Relaxed point defects in CaBiTaO5 (Pbca)

Each is one defect in a periodic cell, named by the atoms that it adds and removes. Nearby atoms may have rearranged, and its site needn't be the most stable one. Unless it was free, the lattice is the bulk crystal's, which may come from another functional.

Ta in place of one Bi atom (Bi15Ca16O80Ta17, charge +1, atomic moments summing to 0.7 μB), loosely relaxed in r2SCAN:
128
Lattice="-10.9639 0 0 -5.4819 0 10.4182 0 16.0822 0" pbc="T T T"
O -1.112 5.83 0.025
O -3.87 15.52 0.023
O -9.414 15.672 0.013
O -6.746 5.823 0.078
O -4.34 7.538 0.093
O -9.793 7.78 0.148
O -1.403 13.748 0.111
O -7.018 13.775 0.06
O -10.136 10.576 0.255
Ta -8.128 14.854 1.14
Ta -11.091 6.879 1.249
Ta -2.509 14.84 1.179
Ta -5.665 6.816 1.254
Ca -10.807 1.106 1.377
Ca -5.357 1.084 1.363
Ca -2.886 9.17 1.43
Bi -8.45 3.903 1.495
Bi -2.99 3.89 1.482
Ca -8.336 9.217 1.477
Bi -5.272 11.921 1.482
O -9.168 13.153 1.45
Ta -10.539 11.794 1.789
O -10.408 5.248 2.01
O -4.97 5.199 1.996
O -3.279 13.263 1.963
O -1.315 10.919 2.153
O -6.826 2.673 2.315
O -1.344 2.692 2.29
O -6.87 15.641 2.393
O -6.868 7.677 2.488
O -1.367 7.68 2.451
O -6.822 10.75 2.48
O -1.311 15.656 2.454
O -9.518 15.59 2.698
O -4.091 15.729 2.709
O -9.583 7.681 2.786
O -4.113 7.658 2.78
O -9.576 2.676 2.864
O -4.085 2.681 2.859
O -4.073 10.757 2.895
O -9.644 10.751 2.984
O -11.336 13.188 3.051
O -5.999 13.283 3.108
O -7.684 5.197 3.23
O -2.233 5.199 3.197
Bi -11.2 3.902 3.689
Bi -5.719 3.882 3.713
Bi -2.494 12.023 3.652
Ca -8.074 1.078 3.773
Ca -2.589 1.095 3.78
Ca -5.587 9.128 3.838
Ca -11.101 9.076 3.872
Ta -5.306 14.905 3.932
Ta -8.374 6.809 4.01
Ta -2.915 6.794 4.005
Ta -10.775 14.842 3.957
Bi -7.627 12.042 4.096
O -12.511 7.508 5.116
O -12.543 10.265 5.147
O -9.765 13.77 5.128
O -4.243 13.806 5.05
O -12.159 15.5 5.087
O -6.667 15.587 5.084
O -9.807 0.426 5.226
O -12.15 2.208 5.218
O -6.707 2.233 5.232
O -9.451 5.777 5.161
O -3.974 5.78 5.185
O -7.057 7.514 5.197
O -4.31 0.471 5.261
O -9.426 8.522 5.34
O -7.011 10.212 5.273
O -3.946 8.506 5.368
Ta -11.117 1.189 6.419
Ta -5.648 1.209 6.418
Ta -13.536 9.287 6.423
Ta -8.086 9.213 6.498
Ca -10.827 6.91 6.633
Bi -5.304 12.223 6.638
Ca -8.366 14.943 6.581
Ca -13.86 14.967 6.571
Bi -13.949 4.142 6.734
Bi -8.455 4.121 6.722
Ca -5.327 6.949 6.67
Bi -10.741 12.153 6.745
O -10.467 2.825 7.194
O -4.982 2.855 7.166
O -14.166 10.916 7.154
O -8.702 10.885 7.192
O -12.365 0.387 7.631
O -6.881 0.381 7.637
O -6.84 5.349 7.558
O -12.324 5.364 7.572
O -12.356 13.399 7.557
O -6.872 13.422 7.591
O -12.311 8.449 7.653
O -6.799 8.459 7.744
O -15.107 0.419 7.926
O -9.618 0.375 7.923
O -9.55 8.428 7.979
O -15.087 13.457 8.016
O -9.575 5.333 8.097
O -15.056 5.366 8.123
O -15.08 8.543 8.075
O -9.608 13.378 8.075
O -13.183 2.837 8.428
O -7.717 2.818 8.431
O -5.995 10.923 8.43
O -11.468 10.894 8.471
Bi -11.213 4.123 8.915
Bi -5.724 4.126 8.926
Bi -13.53 12.211 8.892
Bi -7.967 12.179 8.951
Ca -11.109 14.946 9.006
Ca -5.619 14.96 9.005
Ca -8.089 6.906 9.059
Ca -13.584 6.996 9.051
Ta -13.878 1.2 9.172
Ta -8.38 1.172 9.172
Ta -10.804 9.256 9.211
Ta -5.415 9.309 9.25
O -12.537 0.411 10.304
O -7.019 0.449 10.319
O -6.751 8.538 10.338
O -12.188 8.606 10.348
O -9.423 2.197 10.365
O -14.897 2.265 10.361
O -9.725 10.267 10.376

Bi in place of one O atom (Bi17Ca16O79Ta16, charge +1), loosely relaxed in r2SCAN:
128
Lattice="-10.9639 0 0 -5.4819 0 10.4182 0 16.0822 0" pbc="T T T"
O -1.109 5.821 0.049
O -1.538 13.776 0.033
O -9.732 7.622 0.087
O -4.245 7.581 0.098
O -6.951 13.759 0.064
O -3.989 15.537 0.095
Ca -10.861 0.779 1.071
Ta -5.63 6.875 1.197
Ta -11.141 6.973 1.204
Ta -8.011 14.832 1.189
Ta -2.609 14.829 1.192
Ca -5.321 1.091 1.378
Bi -2.91 3.917 1.449
Ca -8.361 9.212 1.377
Ca -2.88 9.202 1.398
Bi -10.718 11.968 1.485
Bi -5.255 11.955 1.51
Bi -8.569 3.835 1.573
O -1.291 2.588 1.96
O -5.008 5.231 1.95
O -8.702 13.217 1.981
O -3.271 13.216 1.989
O -10.558 5.384 2.184
O -1.374 10.75 2.324
O -6.891 2.634 2.37
O -6.907 7.671 2.448
O -6.874 10.734 2.36
O -6.748 15.612 2.436
O -1.347 15.642 2.409
O -1.412 7.713 2.483
O -4.199 7.729 2.724
O -9.507 15.682 2.688
O -4.047 15.686 2.745
O -4.051 2.701 2.818
O -9.604 7.725 2.774
O -9.61 10.748 2.863
O -4.119 10.733 2.88
O -7.694 5.23 3.219
O -2.355 5.268 3.19
O -11.454 13.24 3.218
O -5.968 13.19 3.256
Bi -10.611 2.471 3.414
Bi -5.694 3.918 3.655
Bi -7.993 11.97 3.713
Bi -2.503 11.951 3.709
Ca -7.884 0.924 3.841
Ca -2.597 1.1 3.794
Ca -11.091 9.21 3.827
Ca -5.642 9.216 3.807
Ta -8.27 6.915 3.91
Ta -10.794 14.885 3.919
Ta -3.045 6.925 4.007
Ta -5.257 14.832 3.971
Bi -11.28 5.095 4.2
O -4.078 5.823 5.102
O -6.986 7.614 5.116
O -4.178 13.794 5.116
O -9.719 13.931 5.117
O -6.63 15.515 5.114
O -12.088 15.615 5.123
O -9.332 5.874 5.181
O -12.582 7.566 5.157
O -4.285 0.45 5.271
O -9.766 0.722 5.28
O -6.651 2.224 5.251
O -3.938 8.543 5.264
O -9.379 8.57 5.31
O -12.476 10.297 5.282
O -6.969 10.328 5.307
O -12.425 2.207 5.528
Ta -5.606 1.194 6.439
Ta -13.527 9.232 6.429
Ta -11.179 1.212 6.514
Ta -8.027 9.262 6.451
Ca -5.351 6.913 6.636
Ca -8.349 14.936 6.612
Ca -13.824 14.951 6.59
Bi -13.918 4.077 6.722
Ca -10.776 6.999 6.699
Bi -5.235 12.128 6.653
Bi -10.718 12.167 6.689
Bi -8.444 4.087 6.759
O -4.937 2.824 7.211
O -14.221 10.856 7.189
O -8.755 10.87 7.199
O -10.455 2.818 7.267
O -12.273 5.318 7.508
O -6.867 13.345 7.49
O -12.345 13.369 7.514
O -6.879 0.37 7.611
O -6.822 5.315 7.56
O -12.369 0.314 7.743
O -12.297 8.44 7.684
O -6.817 8.402 7.692
O -9.64 0.324 7.943
O -15.113 0.363 7.949
O -15.035 8.42 7.938
O -9.535 8.429 7.991
O -15.084 13.356 8.027
O -15.04 5.345 8.098
O -9.556 5.335 8.119
O -9.593 13.373 8.066
O -13.205 2.81 8.429
O -7.683 2.804 8.413
O -11.455 10.893 8.389
O -5.991 10.854 8.369
Bi -5.669 4.121 8.928
Bi -13.474 12.149 8.884
Bi -7.979 12.141 8.901
Ca -5.647 14.86 8.91
Bi -11.207 4.157 8.964
Ca -13.565 6.931 9.005
Ca -8.055 6.917 9.04
Ca -11.104 14.898 9.016
Ta -8.421 1.179 9.137
Ta -13.847 1.152 9.17
Ta -10.763 9.29 9.194
Ta -5.291 9.255 9.166
O -7.114 0.328 10.217
O -9.431 2.216 10.338
O -15.215 10.331 10.315
O -9.696 10.338 10.335
O -12.547 0.428 10.377
O -14.9 2.148 10.389
O -12.086 5.882 10.354
O -12.098 8.604 10.365
O -6.626 8.551 10.364
O -14.869 15.425 10.405

Bi in place of one O atom (Bi17Ca16O79Ta16, charge +3), loosely relaxed in r2SCAN:
128
Lattice="-10.9639 0 0 -5.4819 0 10.4182 0 16.0822 0" pbc="T T T"
O -9.385 2.187 0.019
O -6.946 13.778 0.043
O -1.537 13.802 0.013
O -3.928 15.589 0.014
O -6.749 5.754 0.147
O -1.279 5.775 0.093
O -4.286 7.517 0.086
O -9.774 7.597 0.063
Bi -8.024 4.086 1.054
Ca -10.845 0.832 1.155
Ta -11.127 6.867 1.182
Ta -8.001 14.82 1.19
Ta -2.608 14.821 1.187
Ta -5.596 6.859 1.281
Ca -5.297 1.071 1.372
Ca -8.375 9.148 1.401
Ca -2.869 9.139 1.413
Bi -10.719 11.934 1.494
Bi -5.244 11.917 1.513
Bi -2.894 3.9 1.566
O -10.261 5.097 1.619
O -4.946 5.165 1.936
O -8.716 13.247 2.006
O -3.264 13.21 1.969
O -1.163 2.574 2.125
O -6.823 2.7 2.259
O -6.873 10.696 2.347
O -1.375 10.712 2.316
O -6.783 15.645 2.429
O -1.361 15.641 2.405
O -6.921 7.598 2.482
O -1.416 7.587 2.455
O -9.68 7.563 2.713
O -4.185 7.603 2.743
O -4.068 15.669 2.724
O -9.559 15.753 2.713
O -4.041 2.68 2.908
Bi -10.318 3.363 2.904
O -9.609 10.706 2.867
O -4.123 10.693 2.895
O -7.843 5.101 3.121
O -5.986 13.204 3.245
O -11.458 13.252 3.218
O -2.188 5.142 3.36
Bi -5.7 3.888 3.692
Bi -7.983 11.92 3.709
Bi -2.498 11.914 3.704
Ca -7.924 0.98 3.809
Ca -2.578 1.084 3.78
Ca -11.102 9.127 3.792
Ca -5.637 9.132 3.81
Ta -8.418 6.767 3.937
Ta -10.8 14.898 3.916
Ta -5.277 14.83 3.966
Ta -2.961 6.838 4.051
Bi -11.749 4.489 5.06
O -9.578 5.75 5.089
O -12.492 7.449 5.143
O -7.071 7.383 5.124
O -4.205 13.814 5.13
O -9.76 13.943 5.145
O -6.627 15.576 5.108
O -12.073 15.724 5.119
O -9.744 0.708 5.208
O -6.598 2.249 5.192
O -3.97 5.758 5.213
O -12.501 10.233 5.225
O -6.993 10.23 5.245
O -4.261 0.485 5.299
O -12.319 2.331 5.284
O -9.387 8.497 5.277
O -3.889 8.466 5.251
Ta -11.142 1.226 6.379
Ta -5.613 1.197 6.44
Ta -13.548 9.253 6.439
Ta -8.065 9.258 6.438
Ca -5.362 6.923 6.635
Ca -13.838 14.987 6.585
Ca -8.354 14.973 6.593
Bi -8.317 4.152 6.699
Ca -10.756 7.066 6.673
Bi -10.725 12.207 6.692
Bi -5.245 12.159 6.673
O -10.531 3.031 6.957
Bi -14.121 4.082 7.015
O -8.743 10.901 7.14
O -14.213 10.88 7.168
O -5.049 2.842 7.298
O -12.352 13.417 7.521
O -6.872 13.384 7.498
O -6.918 0.412 7.612
O -12.39 0.459 7.647
O -6.774 5.342 7.639
O -12.318 5.411 7.671
O -6.826 8.431 7.659
O -12.3 8.483 7.676
O -9.713 0.515 7.884
O -15.045 8.435 7.938
O -15.119 0.409 7.959
O -9.51 5.41 7.984
O -9.549 8.487 7.996
O -15.091 13.388 8.029
O -9.596 13.425 8.045
O -7.801 2.858 8.406
O -15.095 5.326 8.398
O -11.45 10.922 8.44
O -5.992 10.875 8.409
O -13.15 2.884 8.629
Bi -11.062 4.167 8.844
Bi -13.47 12.184 8.889
Bi -7.986 12.171 8.885
Ca -5.642 14.906 8.929
Ca -13.53 6.994 9.048
Ca -8.061 6.962 9.028
Ca -11.118 14.968 8.972
Bi -5.827 4.108 9.116
Ta -13.852 1.147 9.222
Ta -8.425 1.193 9.17
Ta -10.797 9.291 9.211
Ta -5.304 9.254 9.179
O -7.052 0.417 10.221
O -12.485 0.424 10.328
O -15.222 10.301 10.346
O -9.367 2.25 10.416
O -12.111 8.501 10.371
O -6.629 8.486 10.36
O -9.735 10.28 10.399
O -14.835 15.505 10.415

Bi in place of one O atom (Bi17Ca16O79Ta16, charge +5), loosely relaxed in r2SCAN:
128
Lattice="-10.9639 0 0 -5.4819 0 10.4182 0 16.0822 0" pbc="T T T"
O -9.755 7.725 0.021
O -6.621 8.717 0.001
O -4.219 10.459 0.039
O -7.053 13.87 0.043
O -1.275 5.877 0.08
O -1.603 13.828 0.064
O -3.937 15.637 0.119
O -9.394 15.654 0.083
Ta -11.143 7.019 1.123
Ta -5.63 6.972 1.223
Ca -10.775 1.082 1.319
Bi -3.124 3.986 1.29
Ta -8.044 14.946 1.252
Ta -2.611 14.959 1.318
Ca -5.318 1.123 1.428
Bi -8.259 3.869 1.361
Ca -8.355 9.288 1.432
Ca -2.854 9.26 1.44
Bi -10.731 12.046 1.521
O -10.28 5.248 1.555
Bi -5.278 12.04 1.654
O -1.357 2.787 1.841
O -5.07 5.286 1.963
O -8.709 13.281 2
O -3.258 13.296 2.048
O -6.759 2.686 2.393
O -1.379 7.748 2.438
O -1.385 10.819 2.355
O -6.909 7.694 2.496
O -6.862 10.764 2.541
O -6.795 15.721 2.499
O -1.324 15.772 2.503
O -9.518 2.699 2.651
O -9.662 7.62 2.674
O -4.153 7.705 2.713
O -4.019 2.792 2.828
O -9.535 15.71 2.775
O -4.023 15.747 2.778
O -9.621 10.8 2.875
Bi -11.167 4.032 3.035
O -2.278 5.281 2.998
O -4.121 10.802 2.973
O -7.761 5.211 3.199
O -11.466 13.335 3.215
O -6.021 13.314 3.333
Bi -5.647 3.968 3.694
Bi -2.478 12.028 3.749
Bi -8.064 12.078 3.736
Ca -8.057 1.18 3.835
Ca -11.109 9.236 3.762
Ca -5.579 9.219 3.848
Ca -2.567 1.227 3.852
Ta -8.429 6.833 3.881
Ta -2.88 6.828 3.915
Ta -10.81 14.961 4.006
Ta -5.301 14.961 4.024
O -9.572 5.796 5.034
O -3.922 5.801 5.088
O -12.36 7.335 5.07
O -7.079 7.613 5.174
O -9.443 8.451 5.229
O -4.263 13.914 5.19
O -12.141 15.731 5.17
O -6.624 15.691 5.197
O -9.747 0.485 5.306
O -4.293 0.624 5.294
O -12.052 2.349 5.339
O -3.796 8.556 5.255
O -12.417 10.282 5.319
O -9.888 13.863 5.267
O -6.726 2.348 5.386
O -7.307 10.499 5.681
Ca -11.039 4.26 5.895
Ta -7.945 8.957 6.399
Ta -11.104 1.13 6.483
Ta -5.656 1.237 6.489
Ta -13.576 9.381 6.492
Bi -10.821 7.158 6.619
Ca -13.85 15.016 6.617
Ca -8.352 14.984 6.614
Ca -5.212 6.901 6.651
Bi -5.26 12.261 6.728
Bi -14.105 4.04 6.827
Bi -10.737 12.245 6.753
Bi -8.125 4.027 6.899
O -14.251 10.995 7.175
O -10.376 2.753 7.324
O -5.02 2.89 7.333
O -12.234 5.311 7.463
O -12.325 13.406 7.485
O -6.862 13.461 7.615
O -12.377 0.384 7.732
O -6.926 0.453 7.723
O -6.71 5.373 7.678
O -6.702 8.329 7.696
O -12.272 8.49 7.666
O -14.986 8.525 7.931
O -9.358 8.943 7.873
O -9.63 0.332 7.975
O -15.122 0.429 7.959
O -9.548 5.31 8.056
O -15.086 13.455 8.113
O -14.989 5.381 8.205
O -9.562 13.348 8.16
O -6.032 10.898 8.418
O -13.127 2.866 8.453
O -11.486 10.94 8.508
O -7.625 2.878 8.633
Bi -11.165 4.149 9.045
Ca -13.543 7.028 9.047
Bi -13.487 12.248 8.975
Ca -5.626 15.015 9.043
Ca -8.056 6.958 9.052
Bi -7.88 12.324 9.11
Ca -11.1 14.964 9.071
Ta -13.846 1.196 9.19
Ta -8.405 1.153 9.224
Bi -5.631 4.17 9.177
Ta -5.256 9.327 9.192
Ta -10.718 9.419 9.321
O -14.901 2.318 10.297
O -9.516 2.254 10.312
O -15.173 10.414 10.318
O -7.082 0.416 10.379
O -12.531 0.514 10.398
O -12.075 5.947 10.376
O -9.78 7.696 10.406
O -6.622 8.59 10.358

Bi in place of one O atom (Bi17Ca16O79Ta16, charge -1), loosely relaxed in r2SCAN:
128
Lattice="-10.9639 0 0 -5.4819 0 10.4182 0 16.0822 0" pbc="T T T"
O -1.208 5.81 0.023
O -6.628 5.889 0
O -9.836 7.59 0.06
O -4.338 7.618 0.079
O -1.514 13.827 0.114
O -3.938 15.547 0.104
O -9.456 15.613 0.107
Bi -8.544 4.155 1.177
Ta -8.064 14.878 1.187
Ta -11.195 6.884 1.253
Ta -5.674 6.917 1.268
Ta -2.579 14.889 1.258
Ca -10.846 1.096 1.424
Ca -5.368 1.111 1.395
Ca -8.389 9.243 1.366
Ca -2.915 9.201 1.368
Bi -5.245 11.968 1.449
Bi -3.048 3.918 1.489
Bi -10.732 11.976 1.49
O -6.628 3.097 1.575
O -8.693 13.222 1.94
O -4.951 5.336 2.035
O -3.26 13.264 2.032
O -10.635 5.355 2.177
O -1.375 10.735 2.275
O -6.883 10.799 2.29
O -1.401 2.801 2.431
O -1.445 7.758 2.447
O -6.861 7.904 2.424
O -6.793 15.604 2.423
O -1.341 15.721 2.485
O -9.639 7.776 2.718
O -4.189 7.781 2.746
O -4.132 10.742 2.801
O -9.587 15.57 2.774
O -4.049 15.714 2.753
O -4.168 2.701 2.869
O -7.631 5.551 2.876
O -9.609 10.793 2.893
O -2.416 5.372 3.009
O -5.868 13.157 3.213
O -11.512 13.222 3.256
Bi -5.96 3.874 3.45
Bi -9.075 2.814 3.595
Bi -2.508 11.935 3.702
Bi -7.972 12.021 3.687
Ca -2.621 1.131 3.833
Ca -11.117 9.207 3.793
Ca -5.639 9.266 3.811
Ta -8.363 6.951 3.894
Bi -11.52 4.144 3.972
Ta -2.981 6.917 3.954
Ta -5.084 14.696 4.034
Ta -10.843 14.836 4.03
Ca -7.922 0.278 4.165
O -6.456 1.829 5.022
O -9.297 5.867 5.13
O -12.537 7.564 5.091
O -7.03 7.666 5.097
O -3.923 13.662 5.06
O -12.197 15.569 5.147
O -3.953 5.821 5.153
O -9.721 13.793 5.163
O -6.514 15.012 5.238
O -9.42 8.633 5.282
O -3.93 8.578 5.275
O -12.443 10.297 5.313
O -7 10.379 5.305
O -9.825 0.329 5.391
O -4.227 0.269 5.354
O -12.262 2.216 5.368
Ta -13.531 9.244 6.437
Ta -8.04 9.258 6.425
Ta -5.534 1.14 6.474
Ta -11.143 1.184 6.482
Ca -10.818 6.927 6.556
Ca -5.355 6.943 6.576
Bi -8.482 4.146 6.685
Bi -13.95 4.165 6.676
Bi -10.712 12.097 6.729
Ca -13.806 14.917 6.667
Bi -5.278 12.143 6.772
Ca -8.385 14.8 6.782
O -5.007 2.838 7.136
O -10.432 2.808 7.223
O -14.251 10.872 7.184
O -8.724 10.859 7.272
O -12.324 5.346 7.532
O -6.842 5.383 7.532
O -12.328 13.342 7.545
O -6.867 0.343 7.601
O -12.305 8.388 7.642
O -12.346 0.361 7.714
O -6.82 8.417 7.663
O -6.876 13.338 7.686
O -15.048 8.42 7.945
O -9.571 8.394 7.928
O -9.61 0.335 7.988
O -15.08 0.379 7.995
O -15.074 5.367 8.053
O -9.604 5.36 8.064
O -15.091 13.386 8.115
O -9.622 13.305 8.17
O -13.206 2.834 8.442
O -7.685 2.82 8.431
O -11.51 10.838 8.386
O -6 10.85 8.404
Bi -11.217 4.148 8.95
Bi -5.743 4.172 8.903
Bi -13.462 12.138 8.916
Ca -13.582 6.934 9.013
Ca -8.106 6.933 9.011
Bi -7.991 12.085 9.015
Ca -11.099 14.937 9.041
Ca -5.644 14.955 9.049
Ta -13.876 1.222 9.225
Ta -8.396 1.215 9.183
Ta -10.802 9.218 9.168
Ta -5.328 9.202 9.194
O -7.052 0.49 10.336
O -9.488 2.201 10.323
O -12.207 8.606 10.281
O -6.733 8.557 10.3
O -9.749 10.314 10.295
O -12.551 0.439 10.353
O -14.966 2.257 10.362
O -15.298 10.319 10.36
O -12.54 13.816 10.404

Bi in place of one O atom (Bi17Ca16O79Ta16, charge -3), loosely relaxed in r2SCAN:
128
Lattice="-10.9639 0 0 -5.4819 0 10.4182 0 16.0822 0" pbc="T T T"
O -4.332 10.361 0.009
O -4.454 7.671 0.082
O -6.983 13.729 0.121
O -1.488 13.742 0.141
O -9.413 15.431 0.05
O -3.925 15.473 0.084
O -1.469 5.788 0.265
O -6.997 5.945 0.378
Ta -11.245 6.845 1.226
Ta -8.045 14.838 1.239
Ta -2.546 14.845 1.24
Ta -5.693 6.875 1.322
Ca -10.831 1.098 1.414
Ca -5.374 1.113 1.391
Bi -8.309 3.922 1.404
Ca -2.953 9.201 1.438
Ca -8.385 9.279 1.386
Bi -2.919 3.9 1.457
Bi -10.745 11.96 1.462
Bi -5.276 12.005 1.557
O -10.432 5.244 1.892
O -4.962 5.271 2.064
O -8.746 13.232 2.052
O -3.271 13.256 2.062
O -1.344 2.642 2.283
O -1.426 10.763 2.3
O -6.801 2.7 2.362
O -6.879 10.755 2.364
O -1.456 7.702 2.5
O -6.92 7.801 2.482
O -6.829 15.696 2.485
O -1.332 15.67 2.522
O -9.655 7.772 2.557
O -9.549 15.685 2.694
O -9.514 2.711 2.825
O -4.195 7.717 2.758
O -4.095 15.719 2.752
O -4.076 2.706 2.893
O -9.646 10.752 2.89
O -4.158 10.771 2.955
O -7.684 5.298 3.092
O -2.242 5.231 3.188
O -11.476 13.203 3.178
O -6.047 13.259 3.26
Bi -11.081 3.979 3.634
Bi -5.656 3.923 3.745
Ca -11.157 9.173 3.749
Bi -2.509 11.969 3.738
Ca -8.093 1.13 3.816
Ca -2.622 1.136 3.796
Ta -8.462 6.922 3.803
Bi -8.027 11.913 3.797
Ca -5.675 9.193 3.875
Ta -10.717 14.79 3.939
Ta -2.986 6.805 3.964
Ta -5.32 14.887 3.991
O -9.759 5.851 4.623
O -9.649 13.669 5.04
O -4.092 5.78 5.062
O -7.108 7.566 5.08
O -4.263 13.787 5.111
O -9.76 0.206 5.219
O -6.67 2.188 5.242
O -12.646 7.49 5.189
O -9.512 8.524 5.16
O -12.528 10.241 5.218
O -12.089 15.347 5.193
O -6.676 15.543 5.152
O -4.314 0.451 5.299
O -3.998 8.533 5.317
O -7.12 10.158 5.338
O -12.237 1.942 5.42
Bi -7.816 4.857 6.223
Ta -11.17 0.779 6.413
Ta -8.15 8.939 6.446
Ta -13.564 9.21 6.428
Ta -5.658 1.187 6.467
Ca -10.842 6.908 6.548
Ca -13.922 14.872 6.618
Ca -8.365 14.887 6.591
Ca -5.265 6.909 6.672
Bi -10.742 12.076 6.701
Bi -5.292 12.076 6.693
Bi -10.26 3.47 6.8
Bi -13.541 4.237 6.903
O -8.666 6.653 6.947
O -8.769 10.829 7.124
O -14.208 10.894 7.143
O -5.026 2.81 7.231
O -6.899 13.326 7.519
O -12.276 8.486 7.648
O -12.386 13.336 7.554
O -12.411 0.142 7.733
O -6.934 0.339 7.666
O -6.735 8.427 7.72
O -9.684 0.396 7.922
O -6.628 5.401 7.931
O -4.212 0.289 7.957
O -12.177 5.541 7.968
O -15.002 8.469 7.955
O -9.59 8.611 8.005
O -15.148 13.336 8.042
O -9.631 13.349 8.021
O -14.91 5.344 8.102
O -13.317 2.632 8.298
O -5.986 10.881 8.438
O -11.502 10.944 8.476
O -7.402 2.731 8.819
Bi -8.032 12.014 8.813
Bi -13.514 12.127 8.896
Bi -5.507 4.011 9.017
Ca -5.674 14.878 9.019
Ca -8.139 6.931 9.094
Ca -13.556 6.996 9.088
Ca -11.106 14.866 9.081
Ta -13.893 1.085 9.166
Ta -8.324 1.182 9.207
Ta -5.381 9.165 9.187
Ta -10.857 9.296 9.25
Bi -10.927 4.27 9.521
O -15.484 7.505 10.331
O -12.297 8.661 10.304
O -7.052 0.347 10.383
O -12.547 0.374 10.372
O -14.921 2.108 10.358
O -9.426 2.154 10.397
O -6.795 8.582 10.356
O -15.315 10.254 10.37

Bi in place of one O atom (Bi17Ca16O79Ta16, charge +2, atomic moments summing to 0.8 μB), loosely relaxed in r2SCAN:
128
Lattice="-10.9639 0 0 -5.4819 0 10.4182 0 16.0822 0" pbc="T T T"
O -1.264 5.828 0.033
O -1.514 13.802 0.032
O -3.914 15.579 0.021
O -6.721 5.796 0.071
O -4.316 7.54 0.09
O -9.811 7.643 0.064
O -6.935 13.769 0.052
Bi -7.793 3.72 0.789
Ca -10.831 0.859 1.154
Ta -11.161 6.896 1.204
Ta -7.991 14.823 1.187
Ta -2.592 14.826 1.192
Ta -5.638 6.828 1.26
Ca -5.266 1.076 1.379
Ca -2.903 9.149 1.427
Ca -8.397 9.152 1.415
Bi -10.733 11.941 1.493
Bi -5.258 11.923 1.515
Bi -2.813 3.887 1.597
O -10.451 5.24 1.81
O -4.997 5.147 1.949
O -3.264 13.213 1.966
O -8.724 13.261 2.001
O -12.009 2.641 2.133
O -6.889 10.704 2.35
O -1.39 10.724 2.318
O -6.838 2.579 2.399
O -6.766 15.634 2.426
O -1.345 15.664 2.399
O -6.935 7.576 2.484
O -1.457 7.614 2.482
O -9.667 7.628 2.741
O -4.054 15.668 2.725
O -9.549 15.77 2.707
Bi -10.084 3.43 2.82
O -4.199 7.61 2.75
O -3.995 2.675 2.893
O -9.627 10.726 2.878
O -4.14 10.705 2.908
O -11.466 13.265 3.214
O -5.989 13.202 3.252
O -7.793 5.091 3.362
O -2.202 5.152 3.385
Bi -5.71 3.896 3.706
Bi -7.997 11.933 3.718
Bi -2.51 11.925 3.708
Ca -7.906 0.942 3.848
Ca -2.564 1.08 3.784
Ca -11.122 9.143 3.807
Ca -5.667 9.135 3.803
Ta -10.779 14.895 3.915
Ta -8.422 6.777 3.955
Ta -2.983 6.853 4.049
Ta -5.266 14.827 3.965
Bi -11.667 4.45 4.971
O -9.641 5.827 5.12
O -4.185 13.798 5.106
O -9.727 13.922 5.12
O -6.621 15.542 5.118
O -12.068 15.687 5.115
O -9.738 0.654 5.227
O -4.037 5.781 5.183
O -12.549 7.495 5.179
O -7.124 7.494 5.159
O -12.524 10.254 5.243
O -7.01 10.269 5.25
O -4.271 0.484 5.284
O -6.646 2.239 5.264
O -12.293 2.292 5.281
O -3.933 8.49 5.258
O -9.456 8.57 5.326
Ta -11.126 1.211 6.381
Ta -13.566 9.241 6.44
Ta -8.075 9.261 6.433
Ta -5.613 1.192 6.453
Ca -5.382 6.951 6.627
Ca -13.829 14.944 6.562
Ca -8.355 14.956 6.606
Bi -8.326 4.162 6.667
Ca -10.801 7.073 6.687
Bi -5.257 12.138 6.682
Bi -10.723 12.177 6.699
O -10.494 2.997 6.942
Bi -14.108 4.107 6.93
O -14.229 10.875 7.181
O -8.74 10.913 7.161
O -5.013 2.808 7.315
O -12.349 13.397 7.523
O -6.874 13.376 7.512
O -12.379 0.398 7.641
O -6.905 0.387 7.625
O -6.77 5.341 7.599
O -12.341 5.396 7.64
O -6.839 8.443 7.675
O -12.325 8.49 7.7
O -15.104 0.34 7.933
O -9.704 0.498 7.9
O -15.065 8.436 7.94
O -9.505 5.421 7.97
O -9.565 8.496 8.008
O -15.091 13.375 8.023
O -9.596 13.412 8.045
O -7.786 2.853 8.364
O -15.09 5.325 8.351
O -11.455 10.923 8.438
O -5.998 10.886 8.412
O -13.161 2.814 8.474
Bi -11.062 4.173 8.819
Bi -13.477 12.165 8.888
Bi -7.986 12.155 8.893
Ca -5.637 14.891 8.934
Ca -8.089 6.981 9.025
Ca -11.096 14.941 8.98
Ta -13.804 1.085 9.135
Bi -5.816 4.138 9.084
Ca -13.565 6.989 9.067
Ta -8.405 1.206 9.157
Ta -10.813 9.288 9.229
Ta -5.317 9.253 9.199
O -7.04 0.428 10.225
O -12.458 0.412 10.309
O -15.232 10.325 10.348
O -14.8 2.157 10.386
O -9.345 2.255 10.402
O -12.15 8.543 10.378
O -6.678 8.554 10.362
O -9.755 10.3 10.407
O -14.816 15.507 10.401
